Relaxed crystal structures

HfSiO4 (Cmcm), relaxed in PBE:
{"group": "Cmcm", "cell": {"a": 6.661, "b": 6.314, "c": 6.49}, "sites": [["Hf", "4c", 0, 0.5992, 0.25], ["Si", "4c", 0, 0.1367, 0.25], ["O", "8g", 0.1991, 0.9909, 0.25], ["O", "8f", 0, 0.3057, 0.0548]]}

Hf3(BO3)4 (R-3), relaxed in PBE:
{"group": "R-3", "cell": {"a": 4.945, "c": 34.784}, "sites": [["Hf", "3b", 0, 0, 0.5], ["Hf", "6c", 0, 0, 0.2479], ["B", "6c", 0, 0, 0.1311], ["B", "6c", 0, 0, 0.3904], ["O", "18f", 0.2759, -0.0123, 0.1318], ["O", "18f", 0.7071, -0.0347, 0.392]]}

Hf2B2O7 (C2/m), relaxed in PBE:
{"group": "C2/m", "cell": {"a": 6.387, "b": 8.271, "c": 4.356, "beta": 102.2}, "sites": [["Hf", "4g", 0, 0.3072, 0], ["B", "4i", 0.2038, 0, 0.4168], ["O", "2c", 0, 0, 0.5], ["O", "4i", 0.3762, 0, 0.7084], ["O", "8j", 0.2343, 0.1478, 0.2227]]}

BeO (P63/mmc), relaxed in PBE:
{"group": "P6_3/mmc", "cell": {"a": 2.687, "c": 6.131}, "sites": [["Be", "2c", "1/3", "2/3", 0.25], ["O", "2d", "1/3", "2/3", 0.75]]}
